Relaxed structures: amorphous SiO2/HfO2 with an oxide layer of 75% Sm and 25% Dy

Each slab has the added oxide between SiO2 below and HfO2 above. Learned potentials melted, quenched and relaxed it. DFT then relaxed only its middle, for up to 12 steps.

A slab (Dy2Hf24O108Si24Sm6), relaxed in r2SCAN:
164
Lattice="10.5 0 0 0 10.5 0 0 0 29" pbc="T T F"
O 4.016 4.548 5.177
O 9.2 5.596 5.249
O 1.372 5.433 5.296
O 5.059 8.904 5.257
O 6.581 5.103 5.383
O 3.246 7.139 5.356
O 7.426 7.683 5.422
O 5.934 2.507 5.54
O 7.062 10.428 5.495
O 8.515 2.015 5.644
O 2.529 9.743 5.635
O 0.161 3.307 5.816
Si 5.436 4.038 5.848
Si 2.9 5.617 5.764
Si 7.759 6.128 5.831
O 0.315 0.647 5.946
Si 3.629 8.592 5.928
Si 6.535 8.962 5.923
Si 0.003 4.905 5.97
Si 7.073 1.446 6.074
Si 9.963 1.967 6.346
Si 1.467 10.311 6.72
O 2.956 5.472 7.389
O 7.894 6.068 7.442
O 0.84 8.974 7.438
O 5.168 4.098 7.463
O 10.377 5.223 7.569
O 3.792 8.636 7.564
O 6.391 8.9 7.562
O 7.075 1.338 7.693
O 2.117 0.875 7.793
O 5.305 6.587 7.923
O 9.82 1.981 7.966
Si 4.356 5.309 8.188
O 4.625 1.343 8.272
Si 5.158 8.145 8.305
Si 9.157 5.873 8.421
O 9.625 7.426 8.81
Si 3.193 1.17 8.915
Si 6.076 1.498 8.939
Si 0.039 8.765 8.859
O 9.774 10.173 9.108
Si 9.712 1.282 9.432
O 2.85 2.567 9.627
O 8.914 4.949 9.729
O 4.112 5.287 9.749
O 6.055 2.857 9.795
O 4.994 8.386 9.89
O 6.032 0.211 9.989
O 3.334 10.492 10.023
O 0.977 8.657 10.203
O 8.429 1.464 10.357
O 0.48 1.878 10.377
Si 4.713 9.857 10.561
Si 1.802 2.775 10.836
O 1.979 4.41 11.083
Si 3.506 5.007 11.198
Si 5.994 3.217 11.376
Si 8.768 4.672 11.37
O 7.221 4.195 11.666
O 4.566 3.933 11.838
Si 0.66 8.956 11.763
Sm 7.394 0.206 11.95
O 8.765 6.152 11.998
O 9.839 3.702 12.09
O 9.72 9.672 12.124
O 4.862 9.781 12.129
O 3.477 6.274 12.172
O 5.859 1.924 12.303
O 2.207 2.15 12.257
O 1.814 9.863 12.463
O 0.527 7.561 12.607
O 7.212 8.517 12.553
Sm 0.02 1.753 13.059
Sm 5.139 7.743 13.075
Hf 8.93 7.73 13.065
O 8.311 1.532 13.666
Sm 3.982 2.271 13.811
Dy 1.893 6.163 13.767
Si 2.18 9.589 14.052
O 2.772 8.093 14.198
O 3.091 4.329 14.509
O 3.252 0.192 14.619
O 8.845 7.02 14.826
O 5.897 1.112 14.893
O 1.244 2.302 14.904
O 0.862 10.02 14.908
Si 7.504 1.115 14.992
O 5.455 8.06 15.092
O 8.048 10.101 15.344
O 0.915 5.49 15.696
Sm 5.002 9.81 16.111
Hf 2.004 3.858 16.152
Hf 1.679 0.821 16.343
O 7.957 1.876 16.377
O 3.49 2.224 16.534
Sm 9.573 6.255 16.649
Hf 8.629 10.239 17.232
O 2.958 9.911 17.289
O 0.096 0.207 17.513
O 1.049 2.535 17.454
O 9.236 8.353 17.661
O 6.657 9.752 17.748
O 9.068 4.194 17.768
O 2.94 4.507 17.948
O 6.166 4.301 17.957
Hf 7.504 2.847 18.103
Hf 3.847 2.62 18.526
O 5.686 1.71 18.742
O 8.363 1.097 18.903
O 2.559 7.532 18.886
O 0.161 6.385 18.995
O 2.596 1.229 19.221
Hf 2.715 9.455 19.204
Dy 0.373 1.547 19.275
Hf 3.032 5.758 19.527
Hf 9.64 4.817 19.593
Hf 6.32 5.388 19.613
O 8.12 6.391 19.558
O 4.8 6.549 19.582
Hf 9.577 8.025 19.562
Hf 6.38 10.431 19.57
O 0.75 9.231 20.012
O 4.592 9.491 19.957
O 0.729 3.681 20.068
O 7.842 3.758 20.058
O 4.389 3.966 20.068
O 7.94 9.144 20.113
O 2.685 5.206 21.713
O 6.187 5.208 21.712
O 9.685 5.206 21.712
O 2.684 10.459 21.725
O 6.187 10.457 21.722
O 9.683 10.458 21.727
O 2.685 2.678 21.912
O 6.182 2.679 21.913
O 9.683 2.679 21.913
O 2.685 7.932 21.917
O 6.184 7.931 21.916
O 9.685 7.931 21.917
Hf 0.935 3.793 22.194
Hf 4.434 3.792 22.196
Hf 7.933 3.793 22.195
Hf 0.935 9.046 22.209
Hf 4.435 9.044 22.207
Hf 7.934 9.045 22.208
Hf 2.684 1.209 23.307
Hf 6.184 1.207 23.306
Hf 9.683 1.211 23.308
Hf 2.684 6.454 23.299
Hf 6.184 6.454 23.299
Hf 9.684 6.453 23.299
O 0.934 2.354 23.724
O 4.432 2.352 23.727
O 7.932 2.354 23.725
O 0.934 5.158 23.669
O 4.435 5.158 23.669
O 7.937 5.159 23.669
O 0.934 7.598 23.728
O 4.433 7.598 23.729
O 7.932 7.599 23.728
O 0.935 10.412 23.684
O 4.438 10.41 23.681
O 7.932 10.412 23.683

A slab (Dy2Hf24O108Si24Sm6), relaxed in r2SCAN:
164
Lattice="10.5 0 0 0 10.5 0 0 0 29" pbc="T T F"
O 4.233 2.712 5.145
O 6.726 3.791 5.075
O 1.91 1.123 5.534
O 9.252 4.657 5.571
O 4.84 5.424 5.739
Si 5.255 3.833 5.76
O 0.233 6.815 5.888
O 0.331 9.541 5.91
Si 3.357 1.663 6.061
Si 7.985 3.82 6.103
O 4.16 0.255 6.289
O 8.288 2.269 6.421
O 8.543 8.26 6.363
Si 10.364 5.351 6.526
Si 10.164 8.204 6.523
Si 1.011 0.326 6.636
O 1.026 4.237 6.669
O 6.202 9.382 6.763
O 4.175 7.852 6.895
Si 4.406 6.244 7.104
Si 4.647 9.438 7.142
O 10.489 1.35 7.341
O 2.946 2.609 7.342
O 5.408 3.419 7.356
Si 7.622 9.087 7.416
O 7.623 4.59 7.493
O 3.037 5.492 7.495
Si 8.918 1.454 7.659
Si 2.288 4.052 7.67
O 8.337 10.475 7.753
O 1.908 10.267 7.86
O 9.9 5.67 8.058
O 10.433 8.205 8.137
Si 6.268 4.406 8.346
O 5.475 5.844 8.313
O 4.267 9.809 8.683
O 7.386 8.302 8.802
O 8.599 2.178 9.057
Si 10.288 6.881 9.064
Si 2.788 10.234 9.177
O 2.102 4.016 9.328
O 6.53 3.57 9.707
O 1.256 6.757 9.741
O 2.82 1.137 9.912
O 9.11 6.999 10.195
Si 7.614 7.666 10.237
O 2.09 9.202 10.19
Si 7.66 2.54 10.351
O 4.336 4.891 10.581
O 6.424 6.627 10.564
Si 2.175 7.696 10.711
Si 2.85 4.282 10.761
O 3.756 7.343 10.836
O 7.097 1.078 10.928
Si 4.949 6.261 11.204
Si 2.204 1.55 11.356
O 7.488 8.805 11.382
O 0.635 1.757 11.47
O 3.036 2.927 11.626
O 8.244 3.353 11.619
O 2 5.261 11.76
Si 7.609 10.386 11.964
O 1.365 7.735 12.15
O 9.121 0.066 12.393
O 2.597 0.442 12.472
Sm 10.25 3.385 12.816
O 5.314 6.128 12.755
Si 1.382 6.246 12.928
O 6.568 10.202 13.189
Sm 0.541 10.115 13.252
O 10.476 5.662 13.368
Sm 4.487 0.541 13.695
Sm 6.916 4.132 13.704
Dy 6.302 7.912 13.716
O 4.297 8.71 13.845
O 2.268 6.614 14.236
O 0.54 1.641 14.3
O 1.788 3.894 14.265
O 5.58 2.457 14.377
O 8.774 3.172 14.486
O 7.302 6.147 14.585
Si 1.666 2.549 15.087
O 9.897 9.869 15.247
O 2.888 1.56 15.353
Hf 3.405 7.802 15.444
O 4.948 0.238 15.859
Sm 0.921 5.502 15.896
O 5.448 7.699 15.949
O 2.349 9.371 15.886
Sm 9.382 1.569 15.956
O 10.194 7.297 16.039
O 7.787 8.454 15.979
O 6.532 4.166 16.171
Si 9.431 8.669 16.248
O 7.299 0.887 16.391
Hf 5.873 2.287 16.352
O 0.911 3.055 16.484
Hf 6.798 6.125 16.525
Hf 6.298 9.615 16.775
O 2.808 6.409 16.858
Hf 3.096 0.323 17.055
O 4.267 2.054 17.563
O 9.483 9.247 17.785
O 4.421 9.403 17.941
O 5.368 5.867 18.039
O 8.141 6.144 18.011
O 9.372 2.419 18.077
O 1.683 1.098 18.218
O 0.631 5.141 18.239
Hf 0.914 2.933 18.599
O 6.902 9.893 18.66
O 6.484 2.404 18.762
Dy 3.264 5.73 18.879
O 2.745 3.574 19.11
Hf 9.551 5.637 19.352
Hf 4.592 2.468 19.488
Hf 8.664 9.17 19.562
Hf 8.272 2.47 19.696
Hf 5.324 9.173 19.746
Hf 6.356 5.897 19.776
O 7.784 4.51 19.933
O 7.028 7.827 19.917
O 10.069 3.74 20.137
O 4.458 7.371 20.139
O 9.737 7.493 20.125
O 4.579 0.556 20.195
O 9.025 0.57 20.187
O 4.866 4.363 20.183
O 0.721 2.322 21.833
O 5.971 2.325 21.832
O 0.719 5.812 21.834
O 5.97 5.815 21.834
O 0.717 9.313 21.83
O 5.967 9.318 21.829
O 3.443 2.315 22.033
O 8.692 2.316 22.027
O 3.441 5.813 22.033
O 8.691 5.815 22.03
O 3.439 9.311 22.027
O 8.69 9.316 22.021
Hf 4.553 0.563 22.314
Hf 9.805 0.566 22.312
Hf 4.558 4.065 22.32
Hf 9.808 4.066 22.317
Hf 4.553 7.562 22.316
Hf 9.804 7.565 22.313
Hf 1.969 2.312 23.42
Hf 7.219 2.314 23.416
Hf 1.967 5.81 23.422
Hf 7.219 5.815 23.419
Hf 1.966 9.309 23.417
Hf 7.218 9.315 23.412
O 0.671 0.566 23.786
O 3.111 0.557 23.84
O 5.922 0.568 23.786
O 8.363 0.563 23.837
O 0.674 4.065 23.794
O 3.117 4.061 23.846
O 5.925 4.068 23.796
O 8.367 4.063 23.84
O 0.67 7.562 23.789
O 3.112 7.562 23.844
O 5.923 7.569 23.787
O 8.363 7.568 23.838

A slab (Dy2Hf24O108Si24Sm6), relaxed in r2SCAN:
164
Lattice="10.5 0 0 0 10.5 0 0 0 30" pbc="T T F"
O 2.177 1.953 5.244
O 4.917 3.121 5.506
O 10.025 1.533 5.662
O 7.594 2.522 5.758
O 1.139 9.95 5.764
O 7.888 10.375 5.891
Si 1.027 1.058 6.022
Si 3.613 2.255 6.017
O 4.228 0.771 6.191
Si 8.544 1.323 6.306
Si 6.32 3.353 6.343
O 7.317 7.693 6.288
O 6.665 4.953 6.35
O 0.892 7.412 6.502
O 9.104 5.886 6.623
O 3.289 8.769 6.642
O 0.946 4.78 6.845
Si 1.653 8.799 6.811
Si 7.544 6.204 6.93
Si 7.343 9.203 6.891
Si 0.102 6.146 7.152
Si 4.272 9.977 7.16
O 3.107 3.1 7.317
O 5.803 9.532 7.282
O 1.308 1.248 7.627
O 6.145 2.661 7.821
Si 2.081 4.221 7.852
O 8.712 1.345 7.951
O 3.034 5.487 8.207
O 8.376 9.32 8.171
O 1.35 9.315 8.352
O 3.615 0.023 8.545
O 7.179 6.339 8.509
Si 2.012 0.276 8.739
O 10.498 6.438 8.732
Si 8.544 0.18 9.075
O 1.194 3.969 9.194
Si 6.655 2.427 9.4
O 3.679 7.824 9.48
Si 3.386 6.249 9.575
O 7.127 0.835 9.707
O 7.999 3.389 9.707
Si 0.629 5.371 9.827
O 4.908 5.571 9.918
Si 6.395 6.374 9.902
O 9.645 0.007 10.199
O 1.636 0.728 10.221
O 6.097 7.878 10.403
O 5.574 2.715 10.547
O 1.997 6.011 10.52
Si 8.421 4.371 10.919
O 9.965 4.932 10.854
Si 4.544 8.209 10.864
O 7.321 5.572 10.958
Si 0.475 0.054 11.174
O 4.201 9.61 11.476
O 0.919 9.155 11.762
O 4.06 7.03 11.881
Sm 5.465 0.833 12.07
O 2.855 3.468 12.226
Sm 4.599 4.627 12.232
O 0.156 1.158 12.355
O 8.417 3.697 12.393
O 7.217 10.185 12.684
Sm 2.179 7.805 13
O 6.077 2.746 13.325
Sm 1.173 4.109 13.334
O 0.249 6.376 13.436
Si 7.282 3.809 13.565
O 6.568 5.273 13.625
O 8.915 8.406 13.679
O 3.12 5.691 13.901
Si 0.021 1.008 13.98
Si 8.038 9.734 13.965
O 5.071 0.389 14.38
O 8.991 0.542 14.377
Si 9.815 7.279 14.406
O 1.111 10.49 14.555
O 0.215 2.462 14.651
O 3.236 8.653 14.804
O 7.792 3.553 15.058
Dy 6.744 1.529 15.298
O 7.132 9.728 15.338
O 2.212 3.918 15.399
Si 3.265 5.159 15.428
O 8.841 6.444 15.439
O 0.447 8.027 15.38
Hf 5.024 9.219 15.509
Hf 6.851 5.705 15.634
O 5.833 7.333 15.62
O 4.761 4.578 15.809
Hf 1.868 9.494 16.131
O 2.762 6.169 16.583
Dy 1.04 2.758 16.76
O 3.811 10.152 16.838
O 1.409 0.628 17.29
O 6.022 1.931 17.29
Sm 0.04 6.79 17.263
O 6.818 4.732 17.409
O 10.389 4.419 17.501
Hf 4.945 3.6 17.732
O 3.183 2.612 17.848
O 1.958 8.37 17.905
Hf 3.209 0.691 18.445
O 4.832 8.132 18.4
Hf 3.332 6.766 18.468
O 10.006 8.518 18.572
O 4.758 5.419 18.748
O 9.12 1.265 18.774
O 8.619 6.301 18.842
O 1.386 6.088 19.073
Hf 6.946 5.263 19.348
Sm 6.946 1.377 19.418
Hf 10.292 4.732 19.436
O 4.722 0.186 19.664
O 5.526 3.256 19.669
O 0.979 3.063 19.829
O 8.409 3.838 19.841
O 1.873 10.451 19.799
O 7.103 9.605 19.898
Hf 0.059 1.025 19.965
Hf 8.62 8.276 20.04
Hf 1.163 8.479 19.983
Hf 5.217 8.794 20.172
O 6.692 7.09 20.446
O 3.205 7.616 20.425
O 10.219 7.001 20.609
O 10.077 9.689 20.717
O 3.253 4.743 21.346
O 6.688 4.725 21.444
O 9.992 2.002 21.642
O 10.263 4.566 21.573
O 6.8 2.16 21.667
O 3.24 2.258 21.688
Hf 4.926 3.595 21.794
Hf 1.63 3.65 21.878
Hf 8.425 3.668 21.972
O 1.454 8.096 22.278
O 4.956 8.095 22.273
O 8.468 8.092 22.277
Hf 3.226 6.561 22.475
Hf 6.73 6.559 22.475
Hf 10.226 6.558 22.477
O 4.964 0.168 22.943
O 1.459 0.166 22.955
O 8.459 0.162 22.958
O 1.475 5.573 22.974
O 4.976 5.575 22.972
O 8.474 5.569 22.982
Hf 3.206 1.267 23.492
Hf 6.707 1.266 23.504
Hf 10.204 1.265 23.502
O 1.464 2.603 23.657
O 4.963 2.603 23.659
O 8.465 2.599 23.675
Hf 1.461 8.998 24.084
Hf 4.962 9.003 24.079
Hf 8.465 8.995 24.085
O 3.215 7.748 24.216
O 6.715 7.75 24.213
O 10.216 7.744 24.222
O 3.217 10.189 24.795
O 6.705 10.188 24.804
O 10.211 10.185 24.804

A slab (Dy2Hf24O108Si24Sm6), relaxed in r2SCAN:
164
Lattice="10.5 0 0 0 10.5 0 0 0 29" pbc="T T F"
O 7.251 0.693 5.272
O 0.292 7.362 5.303
O 4.544 0.043 5.356
O 1.915 9.595 5.428
O 9.718 9.804 5.388
O 3.735 7.748 5.498
O 5.562 2.706 5.746
O 0.119 4.393 5.721
Si 5.759 1.071 5.91
Si 0.486 8.895 5.873
Si 3.477 9.357 5.878
Si 8.717 0.44 6.004
O 9.642 1.796 6.003
O 4.323 5.068 6.003
Si 0.344 5.976 6.2
Si 3.5 6.407 6.46
Si 5.507 4.121 6.618
Si 10.071 3.192 6.715
O 6.832 5.11 6.75
O 1.92 6.02 6.677
O 9.479 6.137 7.129
O 5.866 0.78 7.506
O 8.721 3.647 7.48
O 0.529 8.757 7.507
O 3.595 9.379 7.507
O 8.28 10.356 7.476
Si 8.234 5.179 7.617
O 0.654 3.058 7.931
O 4.152 6.838 7.887
O 6.113 8.684 7.892
O 5.189 3.599 8.126
Si 6.819 10.139 8.159
Si 4.563 8.34 8.311
O 0.574 0.648 8.503
Si 0.458 9.596 8.879
O 7.862 5.857 9.021
Si 0.796 2.071 9.252
Si 4.961 3.677 9.711
O 6.734 10.474 9.736
O 3.621 4.545 9.945
O 4.543 8.61 9.866
O 1.522 9.05 10.01
O 9.725 9.404 10
O 2.09 1.729 10.25
O 5.098 2.142 10.331
O 10.223 2.632 10.331
O 6.126 4.515 10.416
Si 7.409 5.442 10.5
O 7.694 2.167 10.625
Si 6.402 1.223 10.704
O 8.635 4.611 11.13
O 2.884 7.093 11.117
Si 8.901 3.016 11.209
Si 2.948 5.438 11.159
Si 3.737 8.469 11.231
Si 0.328 9.181 11.237
O 1.483 4.894 11.298
O 7.002 6.735 11.377
Si 2.252 0.768 11.611
O 3.27 9.988 11.627
O 0.755 0.145 11.928
O 6.266 0.578 12.202
O 3.951 5.154 12.411
O 0.166 8.137 12.396
O 4.832 8.122 12.405
Si 6.237 7.339 12.647
O 9.312 2.754 12.738
Dy 0.935 3.466 12.77
O 2.573 1.723 12.893
O 6.046 3.571 13.202
O 7.172 8.537 13.226
Si 6.778 10.125 13.44
Si 5.052 4.779 13.54
O 5.857 6.233 13.791
O 8.121 0.172 14.129
O 1.181 5.144 14.1
Sm 1.148 7.331 14.294
Sm 4.906 1.98 14.378
O 5.521 10.202 14.451
O 2.516 9.12 14.614
O 0.598 2.683 14.84
O 4.196 4.196 14.787
Sm 8.763 2.234 14.911
Sm 1.516 0.564 15.075
Sm 4.507 8.368 15.394
O 6.654 2.044 15.784
Sm 2.16 4.151 15.773
O 3.175 1.782 15.92
O 3.016 6.614 15.865
Dy 8.511 9.171 15.918
O 10.254 7.745 16.034
O 9.944 0.604 16.057
O 6.625 7.871 16.195
O 8.629 2.768 17.463
O 1.36 5.42 17.646
O 8.043 0.112 17.653
O 1.516 0.268 17.66
O 4.995 0.409 17.698
Hf 6.654 1.742 17.734
O 1.409 2.789 17.68
O 4.855 2.925 17.71
O 8.477 5.6 17.708
O 5.039 5.682 17.775
Hf 3.164 6.657 17.835
Hf 10.238 1.596 17.91
Hf 6.808 6.836 17.905
O 8.524 8.07 17.855
O 4.281 8.33 17.853
Hf 3.259 1.634 17.976
Hf 10.253 6.968 18.029
O 1.659 7.919 18.313
Hf 8.484 4.22 19.197
Hf 4.991 4.251 19.242
Hf 5.039 9.639 19.237
O 6.774 3.107 19.288
Hf 1.396 4.165 19.295
O 6.576 8.306 19.338
Hf 8.317 9.476 19.301
Hf 1.292 9.592 19.283
O 3.154 3.044 19.506
O 10.171 3.064 19.488
O 10.13 8.411 19.544
O 10.122 0.397 19.592
O 3.182 0.125 19.671
O 3.164 5.614 19.68
O 6.734 5.581 19.732
O 10.217 5.624 19.703
O 6.652 0.371 19.756
O 1.426 4.447 21.382
O 4.926 4.446 21.38
O 8.423 4.448 21.383
O 1.427 9.698 21.379
O 4.924 9.694 21.381
O 8.423 9.697 21.378
O 1.426 1.724 21.575
O 4.925 1.721 21.575
O 8.425 1.724 21.574
O 1.424 6.973 21.573
O 4.925 6.97 21.575
O 8.424 6.972 21.574
Hf 3.174 0.607 21.866
Hf 6.674 0.607 21.865
Hf 10.175 0.61 21.862
Hf 3.174 5.856 21.863
Hf 6.674 5.856 21.866
Hf 10.174 5.858 21.866
Hf 1.426 3.193 22.966
Hf 4.926 3.192 22.964
Hf 8.425 3.192 22.965
Hf 1.426 8.443 22.962
Hf 4.925 8.441 22.964
Hf 8.425 8.443 22.962
O 3.176 4.484 23.337
O 6.672 4.484 23.338
O 10.175 4.486 23.339
O 3.174 9.733 23.338
O 6.675 9.734 23.337
O 10.174 9.736 23.331
O 3.175 2.043 23.393
O 6.676 2.043 23.391
O 10.175 2.045 23.39
O 3.174 7.292 23.388
O 6.675 7.293 23.391
O 10.175 7.296 23.39

A slab (Dy2Hf24O108Si24Sm6), relaxed in r2SCAN:
164
Lattice="10.5 0 0 0 10.5 0 0 0 29" pbc="T T F"
O 6.674 5.241 5.191
O 9.338 4.465 5.332
O 5.724 2.921 5.436
O 8.583 6.984 5.421
O 5.652 0.36 5.565
O 3.814 4.537 5.646
O 0.932 2.723 5.708
O 0.122 8.522 5.663
O 7.84 9.416 5.659
Si 8.158 5.497 5.821
O 5.369 8.294 5.811
O 1.144 0.239 5.906
Si 5.435 4.437 5.89
O 3.397 1.702 5.999
O 3.029 6.829 6.027
Si 9.041 8.372 6.077
Si 5.002 1.686 6.181
Si 6.322 9.556 6.225
Si 0.051 3.935 6.286
Si 1.845 1.586 6.408
O 1.177 5.092 6.508
Si 1.333 9.261 6.51
Si 2.759 5.348 6.609
Si 4.019 7.942 6.643
O 2.973 9.179 6.553
O 8.157 5.403 7.448
O 5.596 4.886 7.452
O 5.412 1.902 7.727
O 9.838 3.473 7.68
O 8.956 8.503 7.699
O 6.14 9.698 7.843
O 1.737 1.59 8.028
O 4.577 7.365 8.08
O 0.969 8.95 8.066
O 3.217 5.222 8.192
Si 8.679 4.283 8.499
Si 4.744 5.787 8.505
Si 9.995 9.21 8.711
O 9.903 0.354 8.761
O 7.448 3.324 8.957
Si 6.145 2.338 9.086
Si 0.718 1.24 9.264
Si 6.014 9.986 9.421
O 6.654 0.965 9.766
O 9.377 4.826 9.861
O 4.925 3 9.956
O 5.252 5.561 10.007
O 4.538 9.888 9.995
O 0.273 2.551 10.085
O 7.084 8.914 10.121
O 10.186 8.711 10.247
O 1.506 0.235 10.332
Si 10.371 3.922 10.863
Si 4.979 4.26 10.98
O 1.235 4.774 11.156
Si 0.63 9.637 11.241
Si 6.972 8.558 11.675
O 3.697 4.633 11.879
O 10.122 0.143 12.02
O 6.184 3.904 11.989
Sm 3.635 10.114 11.984
O 6.53 7.046 12.124
O 1.699 8.895 12.167
O 9.597 3.852 12.255
O 5.754 9.343 12.409
Si 2.191 4.713 12.469
O 8.342 8.821 12.55
Sm 7.87 5.186 12.578
O 4.073 1.619 13.048
Si 8.921 10.293 13.032
O 7.792 0.875 13.134
O 1.923 3.278 13.271
O 1.948 5.803 13.643
Dy 6.239 2.15 13.656
O 1.788 0.765 13.986
Si 2.813 2.068 13.952
Hf 5.671 7.808 13.991
O 7.428 3.827 14.308
O 4.05 9.159 14.355
O 9.708 9.96 14.467
O 7.397 6.522 14.599
Si 0.655 0.18 15.041
Dy 2.466 7.659 14.994
O 4.505 6.647 15.114
O 6.759 9.092 15.073
O 3.242 2.717 15.368
Sm 1.526 4.371 15.576
Hf 8.325 7.978 15.727
O 5.78 1.612 15.772
O 9.795 3.689 15.814
Hf 8.07 4.809 15.869
O 9.526 6.302 15.902
O 1.236 9.405 15.89
O 0.257 1.356 16.08
O 1.701 6.358 16.497
Sm 5.115 9.935 16.567
O 6.324 4.392 16.962
Hf 4.876 2.753 17.107
O 6.984 7.515 17.103
Sm 4.932 6.233 17.339
O 3.744 8.245 17.347
O 3.551 4.34 17.453
O 9.312 8.176 17.543
O 3.844 1.086 17.606
O 8.576 1.2 17.618
Hf 9.937 2.739 17.643
Sm 10.389 10.154 17.734
O 8.748 4.635 17.867
Hf 10.357 6.217 17.901
O 0.845 4.343 17.974
O 0.923 1.698 18.517
O 6.59 9.812 18.467
O 6.233 2.582 18.804
Hf 7.742 8.006 19.033
Hf 2.515 4.699 19.148
O 1.435 6.599 19.102
Hf 2.865 8.127 19.139
O 1.532 9.652 19.098
Hf 2.661 0.947 19.206
Hf 7.272 4.343 19.245
O 6.654 6.23 19.22
Hf 7.509 0.926 19.257
O 3.899 6.237 19.455
O 9.211 6.552 19.543
O 8.822 2.803 19.58
O 3.358 2.863 19.616
O 3.966 9.815 19.632
O 8.889 9.815 19.596
O 5.616 1.048 21.163
O 0.368 1.056 21.167
O 0.361 4.565 21.164
O 5.61 4.551 21.158
O 5.618 8.046 21.165
O 0.369 8.071 21.174
O 3.087 1.055 21.359
O 8.337 1.055 21.363
O 3.081 4.554 21.35
O 8.333 4.561 21.357
O 3.087 8.057 21.362
O 8.339 8.059 21.369
Hf 4.197 2.805 21.639
Hf 9.447 2.81 21.644
Hf 4.201 6.304 21.641
Hf 4.202 9.805 21.646
Hf 9.451 6.309 21.653
Hf 9.455 9.81 21.658
Hf 1.613 4.558 22.747
Hf 6.859 4.554 22.746
Hf 1.614 1.058 22.752
Hf 6.863 1.053 22.75
Hf 1.619 8.059 22.757
Hf 6.864 8.052 22.754
O 0.313 2.817 23.118
O 5.562 2.804 23.116
O 0.32 6.314 23.127
O 5.566 6.297 23.119
O 0.319 9.817 23.138
O 5.567 9.801 23.123
O 2.757 2.809 23.169
O 8.004 2.806 23.169
O 2.763 6.304 23.168
O 8.009 6.302 23.178
O 2.762 9.81 23.174
O 8.009 9.806 23.18

A slab (Dy2Hf24O108Si24Sm6), relaxed in r2SCAN:
164
Lattice="10.5 0 0 0 10.5 0 0 0 29" pbc="T T F"
O 9.456 5.36 5.086
O 6.75 5.894 5.107
O 4.896 7.964 5.082
O 4.37 0.25 5.382
O 0.571 7.324 5.382
O 1.628 4.806 5.468
O 4.18 5.397 5.54
O 2.514 9.02 5.483
Si 5.356 6.507 5.701
O 6.089 2.103 5.849
O 3.513 2.834 5.827
Si 0.357 5.767 5.821
Si 4.083 9.208 5.806
O 0.042 10.028 5.836
Si 8.049 5.33 5.913
Si 1.043 8.726 6.043
Si 3.06 4.377 6.141
Si 4.574 1.642 6.2
O 7.927 3.803 6.421
O 8.487 1.21 6.618
Si 7.349 2.369 6.829
Si 9.803 0.37 7.04
O 8.207 6.273 7.233
O 5.62 6.753 7.283
O 0.142 5.611 7.442
O 4.476 9.098 7.387
O 1.114 8.47 7.635
O 0.369 1.413 7.745
O 4.504 1.344 7.805
O 2.906 4.525 7.764
Si 4.758 7.742 8.221
O 9.441 9.755 8.169
Si 9.351 6.058 8.347
O 6.78 2.412 8.366
O 3.315 7.041 8.387
Si 0.017 8.71 8.793
Si 5.483 1.68 9.005
Si 2.943 5.603 9.025
O 9.555 7.424 9.199
Si 0.556 1.736 9.381
O 8.813 5.076 9.535
O 0.122 3.283 9.601
O 5.409 8.033 9.65
O 5.69 0.284 9.773
O 1.625 6.101 9.882
O 1.999 1.576 10.128
O 4.887 2.705 10.061
O 4.068 5.208 10.12
O 0.956 8.801 10.093
O 10.075 0.795 10.277
Si 9.382 3.825 10.5
O 8.332 2.606 10.712
Si 1.646 7.48 10.838
O 7.794 10.394 11.099
O 3.174 7.966 11.153
Si 4.793 8.025 11.162
Si 6.21 0.079 11.293
Si 8.845 1.138 11.309
Dy 9.136 6.614 11.623
Si 4.987 2.69 11.669
Si 4.466 5.355 11.727
Si 2.212 1.603 11.771
O 5.405 6.695 11.847
O 9.713 4.592 11.864
O 5.465 9.286 11.927
O 0.614 7.13 12.007
O 5.507 4.144 12.123
O 5.854 1.415 12.151
O 3.454 2.599 12.18
O 2.688 0.134 12.26
O 3.168 5.428 12.607
O 1.056 2.232 12.675
O 9.049 1.22 12.851
O 0.797 9.293 13.496
O 8.74 7.142 13.621
Si 2.289 9.853 13.631
Dy 1.77 4.206 13.669
O 3.428 8.81 14.073
Sm 10.337 1.117 14.534
O 1.152 6.093 14.534
Hf 10.492 7.705 14.581
O 6.601 10.243 14.777
O 2.135 0.383 14.926
O 5.209 6.972 14.923
Hf 5.199 8.949 15.117
Sm 7.359 6.337 15.338
O 3.162 4.308 15.394
O 9.671 9.494 15.55
O 0.777 3.11 15.606
O 7.74 4.205 15.646
Sm 3.088 6.517 15.825
O 8.569 1.567 15.908
O 9.535 6.693 16.183
O 1.45 8.169 16.242
Hf 7.937 10.132 16.307
O 6.745 8.361 16.478
Hf 2.323 9.954 16.738
Hf 6.997 2.676 16.771
Sm 9.787 4.389 16.77
O 4.153 9.276 16.809
Hf 2.404 3.355 16.936
O 5.013 2.728 16.957
O 2.404 1.373 17.481
O 1.431 5.292 17.492
O 6.945 0.805 17.728
O 7.499 6.181 17.913
O 4.47 6.565 17.918
Sm 10.282 7.84 17.96
O 8.183 3.489 18.206
O 8.626 9.262 18.175
Hf 6.141 7.67 18.306
O 1.041 9.803 18.317
O 0.61 3.058 18.562
O 3.129 3.86 18.884
Sm 4.567 1.888 19.032
Hf 0.91 1.096 19.238
O 5.831 3.947 19.409
O 9.84 5.781 19.442
Hf 1.149 4.82 19.517
Hf 7.591 4.918 19.478
Hf 4.356 5.353 19.535
O 6.274 9.111 19.545
Hf 7.676 0.033 19.551
O 9.543 1.01 19.991
O 2.536 6.207 20.037
O 6.135 6.41 20.042
O 2.611 1.328 20.105
O 6.323 1.338 20.154
O 0.877 5.133 21.679
O 4.384 5.134 21.681
O 7.878 5.13 21.683
O 0.877 10.383 21.679
O 4.387 10.383 21.68
O 7.878 10.381 21.683
O 0.877 2.406 21.872
O 4.38 2.408 21.873
O 7.877 2.406 21.879
O 0.879 7.657 21.871
O 4.381 7.658 21.875
O 7.88 7.656 21.877
Hf 2.629 1.294 22.163
Hf 6.128 1.29 22.168
Hf 9.627 1.291 22.166
Hf 2.63 6.543 22.163
Hf 6.13 6.541 22.167
Hf 9.628 6.542 22.165
Hf 0.878 3.877 23.261
Hf 4.379 3.877 23.263
Hf 7.878 3.877 23.266
Hf 0.881 9.127 23.261
Hf 4.383 9.127 23.264
Hf 7.881 9.126 23.266
O 2.628 5.17 23.633
O 6.128 5.167 23.64
O 9.627 5.169 23.637
O 2.63 10.42 23.631
O 6.129 10.417 23.642
O 9.629 10.419 23.638
O 2.627 2.729 23.687
O 6.126 2.727 23.693
O 9.629 2.729 23.69
O 2.63 7.98 23.688
O 6.13 7.976 23.692
O 9.632 7.979 23.689
